Relaxed structures from a DFT study of the reaction Si-H* + SiH2(NEt2)2 → Si-SiH2(NEt2)* + HNEt2 (ligand exchange on a hydrogen-ended surface) on Si(111), with one H on each top Si atom

They can include metastable forms, forms that only their symmetry keeps from distorting, and reference structures, such as a clean host or a free molecule. Many lattices were held, and may come from another functional. Learned potentials proposed many of the starting structures, and made any amorphous part.

A slab (8 C, 40 H, 2 N and 55 Si atoms), relaxed in r2SCAN+rVV10 with the first 27 atoms held:
105
Lattice="11.531 0 0 -5.7655 9.9861 0 0 0 30" pbc="T T F"
H 1.922 1.11 6
H 5.765 1.11 6
H 9.609 1.11 6
H 0 4.438 6
H 3.844 4.438 6
H 7.687 4.438 6
H -1.922 7.767 6
H 1.922 7.767 6
H 5.766 7.767 6
Si 1.922 1.11 7.496
Si 5.765 1.11 7.496
Si 9.609 1.11 7.496
Si 0 4.438 7.496
Si 3.844 4.438 7.496
Si 7.687 4.438 7.496
Si -1.922 7.767 7.496
Si 1.922 7.767 7.496
Si 5.766 7.767 7.496
Si 0 0 8.28
Si 3.844 0 8.28
Si 7.687 0 8.28
Si -1.922 3.329 8.28
Si 1.922 3.329 8.28
Si 5.766 3.329 8.28
Si -3.844 6.657 8.28
Si 0 6.657 8.28
Si 3.844 6.657 8.28
Si 0.001 0.003 10.628
Si 7.686 0.005 10.629
Si 1.92 3.326 10.627
Si 5.77 3.323 10.63
Si 9.606 3.327 10.636
Si -3.84 6.656 10.629
Si -0.003 6.654 10.627
Si 3.841 6.656 10.615
Si -1.923 9.985 10.627
Si -0.001 2.22 11.426
Si 3.843 2.218 11.41
Si 7.689 2.218 11.444
Si -1.92 5.545 11.428
Si 1.924 5.547 11.401
Si 5.761 5.549 11.39
Si -3.845 8.875 11.414
Si 0.001 8.874 11.406
Si 3.843 8.872 11.394
Si 1.925 5.549 13.745
Si 5.755 5.552 13.729
Si 3.844 8.867 13.735
Si 0.001 2.22 13.782
Si 3.843 2.218 13.758
Si 7.687 2.218 13.811
Si -1.922 5.547 13.786
Si -3.845 8.876 13.764
Si 0.002 8.874 13.753
Si 1.926 1.108 14.528
Si 5.754 1.098 14.53
Si 9.619 1.081 14.523
Si 0.016 4.446 14.532
Si 3.845 4.44 14.51
Si 7.663 4.46 14.52
Si -1.919 7.773 14.524
Si 1.926 7.765 14.511
Si 5.761 7.762 14.51
H 9.666 0.963 16.01
H 1.944 1.103 16.024
H 5.707 1.062 16.024
H 0.09 4.485 16.024
H 3.853 4.452 16.007
H 7.561 4.553 16.006
H -1.909 7.799 16.02
H 1.933 7.766 16.008
H 5.748 7.753 16.008
H -1.862 3.301 16.699
H 7.498 2.297 17.139
H -2.081 5.491 17.213
H 8.152 0.16 17.75
Si 8.719 2.876 17.764
H 0.297 2.23 17.896
H -3.312 6.352 18.112
C -2.507 5.609 18.215
H 0.227 0.509 18.282
H 5.723 4.022 18.442
H 3.846 9.529 18.497
N 8.473 4.328 18.636
C 8.771 0.236 18.651
C 0.229 1.512 18.718
H 6.089 5.735 18.668
N 9.27 1.602 18.767
H -1.061 7.111 18.803
C -1.427 6.139 19.15
C 6.075 4.762 19.167
H -0.581 5.446 19.183
H 1.13 1.612 19.333
C 10.498 1.761 19.54
C 7.46 4.384 19.685
H 1.856 8.746 19.748
H -1.012 2.78 19.947
C 2.182 9.784 19.857
H 7.061 0.43 19.957
H 5.35 4.814 19.984
H 7.416 3.401 20.171
H -1.801 6.267 20.169
H 10.47 1.086 20.404
H 7.778 5.092 20.462
H 2.757 9.86 20.784

A slab (8 C, 40 H, 2 N and 55 Si atoms), relaxed in r2SCAN+rVV10 with the first 27 atoms held:
105
Lattice="11.531 0 0 -5.7655 9.9861 0 0 0 30" pbc="T T F"
H 1.922 1.11 6
H 5.765 1.11 6
H 9.609 1.11 6
H 0 4.438 6
H 3.844 4.438 6
H 7.687 4.438 6
H -1.922 7.767 6
H 1.922 7.767 6
H 5.766 7.767 6
Si 1.922 1.11 7.496
Si 5.765 1.11 7.496
Si 9.609 1.11 7.496
Si 0 4.438 7.496
Si 3.844 4.438 7.496
Si 7.687 4.438 7.496
Si -1.922 7.767 7.496
Si 1.922 7.767 7.496
Si 5.766 7.767 7.496
Si 0 0 8.28
Si 3.844 0 8.28
Si 7.687 0 8.28
Si -1.922 3.329 8.28
Si 1.922 3.329 8.28
Si 5.766 3.329 8.28
Si -3.844 6.657 8.28
Si 0 6.657 8.28
Si 3.844 6.657 8.28
Si 0.001 0 10.626
Si 3.843 0.001 10.628
Si 7.687 0.004 10.629
Si 1.924 3.327 10.627
Si 5.768 3.327 10.633
Si 9.605 3.325 10.631
Si -3.844 6.656 10.628
Si 0.002 6.655 10.621
Si 3.845 6.657 10.625
Si 0.001 2.22 11.408
Si 3.845 2.219 11.42
Si 7.686 2.217 11.44
Si -1.918 5.547 11.407
Si 1.924 5.548 11.405
Si 5.765 5.548 11.415
Si -3.843 8.875 11.413
Si 0.001 8.872 11.402
Si 3.844 8.877 11.407
Si 0 8.869 13.747
Si 0.003 2.218 13.756
Si 3.844 2.219 13.773
Si 7.686 2.215 13.804
Si -1.916 5.546 13.754
Si 1.925 5.548 13.751
Si 5.765 5.55 13.766
Si -3.842 8.875 13.763
Si 3.845 8.876 13.753
Si 1.92 1.107 14.524
Si 5.756 1.088 14.531
Si 9.623 1.102 14.528
Si 0.007 4.437 14.516
Si 3.841 4.443 14.526
Si 7.694 4.451 14.52
Si -1.918 7.763 14.518
Si 1.924 7.766 14.514
Si 5.765 7.771 14.521
H 5.709 1.011 16.021
H 1.907 1.102 16.02
H 9.673 1.075 16.02
H 0.017 4.441 16.012
H 3.813 4.465 16.02
H 7.713 4.519 16.01
H -1.908 7.766 16.016
H 1.921 7.765 16.01
H 5.755 7.789 16.015
H 7.762 1.994 17.205
H 5.763 3.388 17.153
H 9.479 3.488 17.441
H 3.837 2.173 17.524
H -2.09 5.197 17.822
H 6.122 5.994 17.776
H -3.802 6.713 17.917
Si 6.84 2.836 18.013
C -2.257 4.196 18.252
C 6.883 6.322 18.49
C 3.689 2.382 18.587
H 3.787 3.462 18.732
N 7.884 4.041 18.656
H 2.667 2.093 18.847
H -0.24 4.096 19.038
H 6.468 7.146 19.078
H 4.517 0.53 19.288
N 6.068 1.94 19.252
C -1.268 3.952 19.386
C 7.305 5.162 19.388
C 4.665 1.611 19.455
H 7.957 1.177 19.73
H -1.366 2.931 19.764
H 6.431 4.792 19.941
H 8.015 5.512 20.148
C 6.96 1.251 20.184
H -1.434 4.637 20.222
H 6.607 0.217 20.316
H 4.406 1.79 20.51
H 7.516 2.937 21.409
C 7.085 1.941 21.536
H 6.112 2.048 22.023
H 7.732 1.367 22.207

A slab (8 C, 40 H, 2 N and 55 Si atoms), relaxed in r2SCAN+rVV10 with the first 27 atoms held:
105
Lattice="11.531 0 0 -5.7655 9.9861 0 0 0 30" pbc="T T F"
H 1.922 1.11 6
H 5.766 1.11 6
H 9.609 1.11 6
H 0 4.438 6
H 3.844 4.438 6
H 7.687 4.438 6
H -1.922 7.767 6
H 1.922 7.767 6
H 5.766 7.767 6
Si 1.922 1.11 7.496
Si 5.766 1.11 7.496
Si 9.609 1.11 7.496
Si 0 4.438 7.496
Si 3.844 4.438 7.496
Si 7.687 4.438 7.496
Si -1.922 7.767 7.496
Si 1.922 7.767 7.496
Si 5.766 7.767 7.496
Si 0 0 8.28
Si 3.844 0 8.28
Si 7.687 0 8.28
Si -1.922 3.329 8.28
Si 1.922 3.329 8.28
Si 5.766 3.329 8.28
Si -3.844 6.658 8.28
Si 0 6.658 8.28
Si 3.844 6.658 8.28
Si 0 -0.001 10.626
Si 3.842 0.003 10.628
Si 7.69 0.003 10.628
Si 1.926 3.326 10.628
Si 5.767 3.326 10.635
Si 9.605 3.326 10.629
Si 0.002 6.655 10.615
Si 3.848 6.656 10.628
Si 7.684 6.655 10.628
Si 0.001 2.22 11.407
Si 3.846 2.219 11.43
Si 7.688 2.218 11.436
Si -1.916 5.549 11.396
Si 1.922 5.548 11.401
Si 5.765 5.544 11.427
Si -3.844 8.875 11.411
Si 0.002 8.871 11.391
Si 3.845 8.875 11.412
Si 1.919 5.549 13.745
Si -1.913 5.552 13.738
Si 0.003 8.866 13.73
Si -0.001 2.219 13.755
Si 3.846 2.217 13.79
Si 7.69 2.216 13.798
Si 5.768 5.545 13.784
Si -3.843 8.875 13.761
Si 3.846 8.874 13.762
Si 1.914 1.106 14.524
Si 5.767 1.078 14.523
Si 9.621 1.103 14.532
Si 0.001 4.439 14.513
Si 3.83 4.447 14.532
Si 7.71 4.452 14.52
Si -1.915 7.767 14.51
Si 1.92 7.765 14.513
Si 5.768 7.769 14.529
H 5.758 0.953 16.01
H 1.881 1.094 16.019
H 9.659 1.089 16.026
H -0.003 4.442 16.01
H 3.756 4.492 16.023
H 7.799 4.526 16.007
H -1.901 7.772 16.007
H 1.905 7.764 16.009
H 5.767 7.785 16.024
H 5.794 3.439 16.683
H 3.952 2.157 17.078
H 7.7 2.066 17.318
H -2.441 5.648 17.518
Si 6.543 2.854 17.828
H 5.267 5.697 17.938
H 3.699 0.735 18.065
C 3.974 1.799 18.112
H 6.702 6.661 18.286
H 1.933 2.397 18.526
H 9.197 3.331 18.49
N 5.331 1.94 18.621
C -2.236 5.477 18.579
H 1.105 9.623 18.643
H -1.151 5.487 18.723
C 5.893 6.088 18.747
H -0.593 9.16 18.81
C 2.939 2.57 18.922
H 3.145 3.643 18.878
N 7.275 4.004 18.865
C 8.713 4.145 19.04
H -2.652 6.316 19.145
H 5.281 6.77 19.345
C 0.249 9.633 19.324
C 6.438 4.947 19.603
C 5.68 1.076 19.743
H 2.942 2.267 19.973
H 5.595 4.401 20.047
H 8.966 3.999 20.104
H 0.495 9.017 20.194
H 6.541 1.518 20.26
H 7.023 5.348 20.44
H 4.86 1.071 20.473

A slab (4 C, 29 H, 1 N and 55 Si atoms), relaxed in r2SCAN+rVV10 with the first 27 atoms held:
89
Lattice="11.531 0 0 -5.7655 9.9861 0 0 0 30" pbc="T T F"
H 1.922 1.11 6
H 5.765 1.11 6
H 9.609 1.11 6
H 0 4.438 6
H 3.844 4.438 6
H 7.687 4.438 6
H -1.922 7.767 6
H 1.922 7.767 6
H 5.766 7.767 6
Si 1.922 1.11 7.496
Si 5.765 1.11 7.496
Si 9.609 1.11 7.496
Si 0 4.438 7.496
Si 3.844 4.438 7.496
Si 7.687 4.438 7.496
Si -1.922 7.767 7.496
Si 1.922 7.767 7.496
Si 5.766 7.767 7.496
Si 0 0 8.28
Si 3.844 0 8.28
Si 7.687 0 8.28
Si -1.922 3.329 8.28
Si 1.922 3.329 8.28
Si 5.766 3.329 8.28
Si -3.844 6.657 8.28
Si 0 6.657 8.28
Si 3.844 6.657 8.28
Si 0.002 0 10.628
Si 7.688 0.001 10.628
Si 1.921 3.327 10.627
Si 5.767 3.327 10.63
Si 9.607 3.327 10.63
Si -3.843 6.655 10.629
Si -0.002 6.655 10.625
Si 3.848 6.655 10.624
Si -1.923 9.984 10.628
Si -0.001 2.219 11.417
Si 3.843 2.217 11.411
Si 7.687 2.217 11.424
Si -1.922 5.545 11.416
Si 1.924 5.548 11.403
Si 5.767 5.545 11.417
Si -3.844 8.874 11.416
Si 0.001 8.874 11.406
Si 3.846 8.873 11.405
Si 1.927 5.548 13.749
Si -0.002 2.219 13.77
Si 3.838 2.218 13.76
Si 7.686 2.222 13.78
Si -1.932 5.539 13.766
Si 5.779 5.536 13.768
Si -3.843 8.873 13.769
Si 0.001 8.87 13.754
Si 3.849 8.87 13.751
Si 1.92 1.107 14.527
Si 5.758 1.102 14.515
Si 9.609 1.097 14.52
Si 0.004 4.445 14.512
Si 3.844 4.438 14.519
Si -1.918 7.762 14.522
Si 1.926 7.765 14.514
Si 5.766 7.758 14.523
Si 7.693 4.431 14.575
H 1.926 1.11 16.023
H 5.733 1.085 16.011
H 9.622 1.059 16.012
H 3.816 4.435 16.014
H 0.028 4.473 16.006
H -1.901 7.777 16.017
H 1.927 7.764 16.01
H 5.757 7.768 16.02
Si 7.618 4.54 16.936
H 6.191 4.32 17.312
H 8.012 5.927 17.307
H -0.387 2.503 17.366
H 7.184 1.933 17.587
N 8.606 3.431 17.798
H -1.35 4.774 17.95
H 8.754 1.351 18.082
C 8.033 2.164 18.239
C -0.576 2.822 18.394
C -1.688 3.859 18.449
H 0.348 3.246 18.797
H -0.816 1.935 18.986
H -1.873 4.135 19.5
C 7.571 2.173 19.692
H 6.836 2.965 19.857
H 7.111 1.215 19.95
H 8.407 2.335 20.378

A slab (4 C, 29 H, 1 N and 55 Si atoms), relaxed in r2SCAN+rVV10 with the first 27 atoms held:
89
Lattice="11.531 0 0 -5.7655 9.9861 0 0 0 30" pbc="T T F"
H 1.922 1.11 6
H 5.765 1.11 6
H 9.609 1.11 6
H 0 4.438 6
H 3.844 4.438 6
H 7.687 4.438 6
H -1.922 7.767 6
H 1.922 7.767 6
H 5.766 7.767 6
Si 1.922 1.11 7.496
Si 5.765 1.11 7.496
Si 9.609 1.11 7.496
Si 0 4.438 7.496
Si 3.844 4.438 7.496
Si 7.687 4.438 7.496
Si -1.922 7.767 7.496
Si 1.922 7.767 7.496
Si 5.766 7.767 7.496
Si 0 0 8.28
Si 3.844 0 8.28
Si 7.687 0 8.28
Si -1.922 3.329 8.28
Si 1.922 3.329 8.28
Si 5.766 3.329 8.28
Si -3.844 6.657 8.28
Si 0 6.657 8.28
Si 3.844 6.657 8.28
Si 3.842 -0.001 10.629
Si 7.687 0.003 10.624
Si -1.922 3.329 10.63
Si 1.924 3.327 10.628
Si 5.767 3.328 10.629
Si -3.841 6.655 10.631
Si -0.002 6.656 10.628
Si 3.846 6.655 10.625
Si -5.764 9.985 10.626
Si 0.001 2.217 11.411
Si 3.846 2.218 11.417
Si 7.69 2.219 11.417
Si -1.92 5.546 11.425
Si 1.924 5.548 11.407
Si 5.767 5.546 11.415
Si -3.844 8.874 11.418
Si 0.003 8.877 11.404
Si 3.842 8.876 11.401
Si 3.84 8.878 13.746
Si 0.001 2.213 13.761
Si 3.846 2.218 13.769
Si 7.69 2.235 13.768
Si -1.925 5.542 13.78
Si 1.926 5.547 13.754
Si 5.776 5.54 13.766
Si -3.844 8.872 13.771
Si 0.004 8.881 13.75
Si 1.924 1.107 14.528
Si 5.773 1.11 14.523
Si 9.608 1.105 14.519
Si 0.008 4.432 14.516
Si 3.846 4.44 14.523
Si -1.911 7.769 14.518
Si 1.922 7.767 14.513
Si 5.755 7.763 14.511
Si 7.689 4.445 14.575
H 1.919 1.109 16.024
H 5.771 1.096 16.019
H 9.625 1.079 16.013
H 0.035 4.42 16.012
H 3.828 4.446 16.018
H -1.882 7.8 16.01
H 1.924 7.769 16.009
H 5.715 7.771 16.004
Si 7.656 4.319 16.937
H 8.587 3.211 17.293
H 6.269 3.934 17.319
H -3.895 8.38 17.335
H -1.411 5.234 17.626
N 8.109 5.727 17.806
H 6.155 6.412 17.936
H -1.694 6.9 18.069
C -2.041 5.875 18.253
C 7.112 6.588 18.439
C -4.083 8.07 18.366
H -4.917 8.66 18.755
H -3.199 8.318 18.96
H 6.96 6.302 19.492
C -1.834 5.516 19.719
H -2.157 4.489 19.912
H -0.777 5.601 19.988
H -2.399 6.178 20.381

A slab (4 C, 29 H, 1 N and 55 Si atoms), relaxed in r2SCAN+rVV10 with the first 27 atoms held:
89
Lattice="11.531 0 0 -5.7655 9.9861 0 0 0 30" pbc="T T F"
H 1.922 1.11 6
H 5.765 1.11 6
H 9.609 1.11 6
H 0 4.438 6
H 3.844 4.438 6
H 7.687 4.438 6
H -1.922 7.767 6
H 1.922 7.767 6
H 5.766 7.767 6
Si 1.922 1.11 7.496
Si 5.765 1.11 7.496
Si 9.609 1.11 7.496
Si 0 4.438 7.496
Si 3.844 4.438 7.496
Si 7.687 4.438 7.496
Si -1.922 7.767 7.496
Si 1.922 7.767 7.496
Si 5.766 7.767 7.496
Si 0 0 8.28
Si 3.844 0 8.28
Si 7.687 0 8.28
Si -1.922 3.329 8.28
Si 1.922 3.329 8.28
Si 5.766 3.329 8.28
Si -3.844 6.657 8.28
Si 0 6.657 8.28
Si 3.844 6.657 8.28
Si 0.001 0.001 10.627
Si 7.689 0.001 10.625
Si -1.923 3.329 10.629
Si 1.921 3.328 10.627
Si 5.767 3.33 10.629
Si -0.002 6.653 10.627
Si 3.847 6.656 10.629
Si 7.686 6.654 10.631
Si -1.92 9.984 10.624
Si -0.001 2.219 11.414
Si 3.845 2.217 11.405
Si 7.688 2.217 11.415
Si -1.923 5.546 11.423
Si 1.923 5.548 11.41
Si 5.766 5.546 11.428
Si -3.842 8.876 11.407
Si 0.004 8.874 11.404
Si 3.844 8.877 11.41
Si 0.008 8.877 13.75
Si -0.002 2.219 13.766
Si 3.843 2.212 13.752
Si 7.685 2.235 13.765
Si -1.935 5.54 13.776
Si 1.919 5.547 13.759
Si 5.769 5.545 13.784
Si -3.839 8.877 13.754
Si 3.845 8.881 13.759
Si 1.922 1.108 14.519
Si 5.766 1.107 14.515
Si 9.604 1.113 14.524
Si -0.001 4.439 14.526
Si 3.838 4.428 14.515
Si -1.913 7.769 14.511
Si 1.926 7.766 14.519
Si 5.77 7.776 14.516
Si 7.681 4.441 14.582
H 1.93 1.105 16.015
H 5.743 1.085 16.009
H 9.608 1.109 16.021
H 0.021 4.437 16.021
H 3.815 4.392 16.01
H -1.897 7.793 16.007
H 1.921 7.769 16.015
H 5.777 7.825 16.007
Si 7.685 4.256 16.948
H 7.115 2.917 17.258
H 4.297 6.417 17.254
H -2.411 4.285 17.356
H -3.171 6.786 17.632
N 6.806 5.425 17.841
H 5.158 4.18 18.035
H 6.82 7.528 17.992
C 7.456 6.667 18.241
C 4.471 6.195 18.31
C 5.527 5.113 18.474
H 3.527 5.863 18.75
H 4.757 7.126 18.808
H 5.669 4.907 19.548
C -3.698 6.713 19.717
H -3.168 7.641 19.945
H -3.048 5.872 19.974
H 6.951 6.669 20.36

A slab (4 C, 29 H, 1 N and 55 Si atoms), relaxed in r2SCAN+rVV10 with the first 27 atoms held:
89
Lattice="11.531 0 0 -5.7655 9.9861 0 0 0 30" pbc="T T F"
H 1.922 1.11 6
H 5.766 1.11 6
H 9.609 1.11 6
H 0 4.438 6
H 3.844 4.438 6
H 7.687 4.438 6
H -1.922 7.767 6
H 1.922 7.767 6
H 5.766 7.767 6
Si 1.922 1.11 7.496
Si 5.766 1.11 7.496
Si 9.609 1.11 7.496
Si 0 4.438 7.496
Si 3.844 4.438 7.496
Si 7.687 4.438 7.496
Si -1.922 7.767 7.496
Si 1.922 7.767 7.496
Si 5.766 7.767 7.496
Si 0 0 8.28
Si 3.844 0 8.28
Si 7.687 0 8.28
Si -1.922 3.329 8.28
Si 1.922 3.329 8.28
Si 5.766 3.329 8.28
Si -3.844 6.658 8.28
Si 0 6.658 8.28
Si 3.844 6.658 8.28
Si 3.842 -0.001 10.628
Si 7.687 0.003 10.623
Si -1.922 3.329 10.63
Si 1.923 3.327 10.628
Si 5.767 3.327 10.628
Si -3.842 6.655 10.631
Si -0.003 6.655 10.628
Si 3.845 6.655 10.625
Si -5.764 9.985 10.626
Si 0.001 2.217 11.412
Si 3.845 2.217 11.416
Si 7.689 2.218 11.417
Si -1.921 5.545 11.425
Si 1.922 5.547 11.406
Si 5.767 5.545 11.415
Si -3.844 8.873 11.418
Si 0.003 8.877 11.404
Si 3.842 8.876 11.401
Si 0.005 8.88 13.75
Si 3.841 8.878 13.746
Si 0.002 2.213 13.762
Si 3.847 2.217 13.769
Si 7.69 2.234 13.769
Si -1.925 5.541 13.78
Si 1.926 5.547 13.754
Si 5.776 5.539 13.764
Si -3.843 8.872 13.772
Si 1.924 1.107 14.528
Si 5.774 1.108 14.523
Si 9.609 1.105 14.52
Si 0.009 4.433 14.518
Si 3.846 4.439 14.522
Si -1.91 7.769 14.517
Si 1.924 7.766 14.513
Si 5.755 7.762 14.509
Si 7.69 4.444 14.578
H 1.921 1.109 16.025
H 5.771 1.094 16.019
H 9.627 1.078 16.014
H 0.034 4.422 16.014
H 3.826 4.446 16.017
H -1.877 7.797 16.009
H 1.926 7.768 16.01
H 5.713 7.767 16.003
Si 7.639 4.31 16.94
H 8.555 3.19 17.3
H 6.244 3.94 17.304
H -3.884 8.356 17.293
H -1.433 5.176 17.678
N 8.095 5.704 17.827
H 6.148 6.413 17.928
H -1.692 6.867 18.037
C -2.055 5.857 18.27
C -4.074 8.067 18.33
C 7.104 6.591 18.432
H -4.9 8.675 18.709
H -3.186 8.316 18.917
H 6.943 6.33 19.49
C -1.853 5.567 19.753
H -2.185 4.554 19.996
H -0.796 5.657 20.018
H -2.413 6.266 20.38

A slab (4 C, 29 H, 1 N and 55 Si atoms), relaxed in r2SCAN+rVV10 with the first 27 atoms held:
89
Lattice="11.531 0 0 -5.7655 9.9861 0 0 0 30" pbc="T T F"
H 1.922 1.11 6
H 5.765 1.11 6
H 9.609 1.11 6
H 0 4.438 6
H 3.844 4.438 6
H 7.687 4.438 6
H -1.922 7.767 6
H 1.922 7.767 6
H 5.766 7.767 6
Si 1.922 1.11 7.496
Si 5.765 1.11 7.496
Si 9.609 1.11 7.496
Si 0 4.438 7.496
Si 3.844 4.438 7.496
Si 7.687 4.438 7.496
Si -1.922 7.767 7.496
Si 1.922 7.767 7.496
Si 5.766 7.767 7.496
Si 0 0 8.28
Si 3.844 0 8.28
Si 7.687 0 8.28
Si -1.922 3.329 8.28
Si 1.922 3.329 8.28
Si 5.766 3.329 8.28
Si -3.844 6.657 8.28
Si 0 6.657 8.28
Si 3.844 6.657 8.28
Si 7.687 0.001 10.628
Si 1.923 3.328 10.625
Si 5.768 3.328 10.63
Si 9.608 3.328 10.63
Si -0.005 6.656 10.626
Si 3.85 6.656 10.623
Si 7.688 6.654 10.63
Si -5.763 9.985 10.627
Si -1.924 9.985 10.628
Si 0.002 2.218 11.409
Si 3.844 2.218 11.41
Si 7.688 2.217 11.424
Si -1.923 5.544 11.423
Si 5.767 5.545 11.421
Si 1.925 5.552 11.393
Si -3.843 8.873 11.418
Si 0 8.875 11.408
Si 3.845 8.874 11.403
Si 1.932 5.554 13.733
Si 3.85 8.87 13.749
Si 0.004 2.217 13.758
Si 3.841 2.219 13.759
Si 7.688 2.217 13.779
Si -1.928 5.538 13.778
Si 5.786 5.534 13.773
Si -3.843 8.872 13.771
Si 0 8.872 13.757
Si 1.923 1.108 14.524
Si 5.759 1.104 14.519
Si 9.617 1.099 14.513
Si 0.018 4.443 14.498
Si 3.841 4.44 14.512
Si -1.917 7.762 14.528
Si 1.927 7.766 14.511
Si 5.765 7.76 14.524
Si 7.7 4.421 14.585
H 1.922 1.116 16.021
H 5.732 1.096 16.015
H 9.638 1.076 16.004
H 3.789 4.442 16.005
H 0.069 4.461 15.989
H -1.902 7.777 16.024
H 1.929 7.755 16.008
H 5.743 7.785 16.019
Si 7.422 4.577 16.926
H 6.022 4.15 17.188
H 7.55 6.039 17.206
H -0.628 2.567 17.425
H 7.536 1.065 17.535
H -1.515 4.932 17.551
N 8.425 3.664 17.979
C -1.78 4.181 18.305
H 9.066 0.951 18.407
C -0.685 3.126 18.363
C 8.017 1.237 18.502
H 0.284 3.6 18.54
C 7.862 2.694 18.919
H 6.794 2.905 19.053
H 7.544 0.578 19.237
H -0.859 2.415 19.175
H -1.815 4.715 19.271
H 8.33 2.857 19.9
